Relaxed surfaces of ScVO3 (R-3)

Miller indices refer to the conventional cell with roughly a = 5.2 Å, c = 14.0 Å. A slab's termination, or an adsorbate's site, needn't be the most stable one. Unless it was free, the lattice is the bulk crystal's, which may come from another functional.

A (01-12) slab (18 O, 6 Sc and 6 V atoms, net moment 12 μB), relaxed in r2SCAN:
30
Lattice="5.1783 0 0 0 5.5552 0 0 0 24.8002" pbc="T T F"
O 4.393 3.968 7.53
O 3.469 1.249 7.617
Sc 2.705 4.897 7.87
V 5.034 2.199 7.971
O 1.005 0.623 8.469
O 1.568 3.298 8.563
V 2.547 1.753 9.316
Sc 0.043 4.629 9.411
O 4.369 2.599 9.772
O 3.324 5.37 9.788
O 1.834 1.602 11.19
O 0.832 4.423 11.295
Sc 0.001 2.404 11.59
V 2.586 5.291 11.659
O 4.132 0.857 12.406
O 3.636 3.741 12.395
V 0.003 4.863 13.141
Sc 2.588 2.195 13.21
O 1.757 0.175 13.506
O 0.755 2.997 13.61
O 3.399 1.999 15.028
O 4.444 4.784 15.012
Sc 2.546 5.524 15.389
V 0.042 2.846 15.484
O 1.021 1.301 16.237
O 1.584 3.975 16.331
V 2.733 2.399 16.83
Sc 5.063 5.257 16.93
O 4.299 3.349 17.184
O 3.375 0.63 17.27

A (0001) slab (18 O, 6 Sc and 6 V atoms, net moment 12 μB), relaxed in r2SCAN:
30
Lattice="5.1783 0 0 -2.5891 4.4845 0 0 0 28.5235" pbc="T T F"
V 0 0 7.953
O 1.727 0.093 8.406
O 4.234 1.449 8.406
O 1.806 2.942 8.406
Sc 0 2.99 9.31
Sc 2.589 1.495 9.807
O 0.773 1.615 10.793
O -1.577 3.007 10.793
O 0.804 4.346 10.793
V 0 0 11.724
V 0 2.99 12.154
O -0.721 1.37 13.073
O 1.763 3.175 13.073
O -1.042 4.424 13.073
Sc 2.589 1.495 13.872
Sc 0 0 14.652
O 3.31 0.125 15.451
O 1.042 1.556 15.451
O 3.415 2.804 15.451
V 0 2.99 16.369
V 2.589 1.495 16.8
O -0.804 1.633 17.73
O 1.577 2.972 17.73
O -0.773 4.364 17.73
Sc 0 0 18.717
Sc 0 2.99 19.214
O 3.533 0.045 20.118
O 0.862 1.402 20.118
O 3.372 3.037 20.118
V 2.589 1.495 20.57

A (11-20) slab (24 O, 8 Sc and 8 V atoms, net moment 16 μB), relaxed in r2SCAN:
40
Lattice="5.5552 0 0 0.7283 7.5594 0 0 0 24.7379" pbc="T T F"
O 3.145 5.767 7.549
O 5.037 2.955 7.715
O 0.855 0.619 7.823
Sc 4.747 4.837 8.426
V 1.9 6.528 8.449
Sc 1.337 2.685 8.532
V 4.621 1.19 8.583
O 1.246 4.633 9.054
O 5.365 6.832 9.082
O 3.009 1.871 9.423
O 5.716 1.946 10.064
O 4.05 4.535 10.243
O 2.522 6.761 10.215
V 2.183 4.906 11.036
Sc 4.661 6.455 11.048
Sc 1.734 1.054 11.111
V 4.067 2.686 11.08
O 3.734 0.774 11.804
O 2.204 3.032 11.809
O 0.586 5.642 12.121
O 3.284 5.697 12.617
O 0.938 0.747 12.929
O 4.963 3.006 12.934
Sc 1.408 2.726 13.627
V 4.63 1.093 13.658
Sc 4.764 4.884 13.69
V 1.687 6.433 13.702
O 1.348 4.578 14.523
O 5.375 6.804 14.495
O 2.981 1.833 14.674
O 5.688 1.909 15.315
O 4.061 4.507 15.656
O 2.624 6.706 15.684
Sc 1.805 1.094 16.206
V 4.076 2.59 16.155
V 1.97 4.811 16.289
Sc 4.678 6.502 16.312
O 2.287 3.161 16.915
O 3.66 0.825 17.023
O 0.725 5.572 17.189

A (11-23) slab (30 O, 10 Sc and 10 V atoms, net moment 20 μB), relaxed in r2SCAN:
50
Lattice="5.5552 0 0 2.4135 8.6382 0 0 0 25.8748" pbc="T T F"
O 0.788 1.27 8.128
O 4.683 6.354 8.142
O 3.948 3.101 8.211
O 3.186 0.619 8.385
Sc 6.595 6.151 8.383
V 2.198 2.444 8.478
O 1.252 4.209 8.645
V 4.091 8.191 8.587
O 2.205 7.609 8.848
Sc 4.736 1.425 9.289
Sc 4.471 4.582 9.361
O 2.404 2.486 10.352
O 6.045 5.944 10.508
O 3.11 5.429 10.579
O 4.045 8.063 10.58
O 5.279 3.259 10.763
V 1.529 4.174 10.761
V 2.184 7.245 10.752
O 4.49 0.338 11.079
Sc 2.5 0.92 11.644
Sc 4.615 6.49 11.929
O 2.635 7.071 12.68
O 0.881 1.404 12.815
V 5.278 3.146 12.753
O 1.515 4.086 12.796
V 4.875 0.226 13.121
O 3.717 1.968 13.06
O 5.497 7.924 13.079
O 4.377 4.938 13.195
Sc 2.397 5.519 13.946
Sc 2.099 2.451 14.231
O 5.664 3.034 14.796
O 4.874 0.112 15.112
V 4.828 4.765 15.123
V 5.483 7.835 15.114
O 2.967 3.947 15.295
O 3.902 6.581 15.295
O 6.522 6.065 15.367
O 2.195 0.886 15.523
Sc 2.541 7.427 16.514
Sc 5.417 1.946 16.586
O 4.807 4.401 17.027
O 5.759 7.801 17.23
V 2.921 3.818 17.288
V 2.401 0.928 17.397
O 1.412 2.752 17.49
Sc 5.972 5.859 17.492
O 0.65 0.27 17.664
O 3.81 2.101 17.746
O 2.329 5.656 17.732
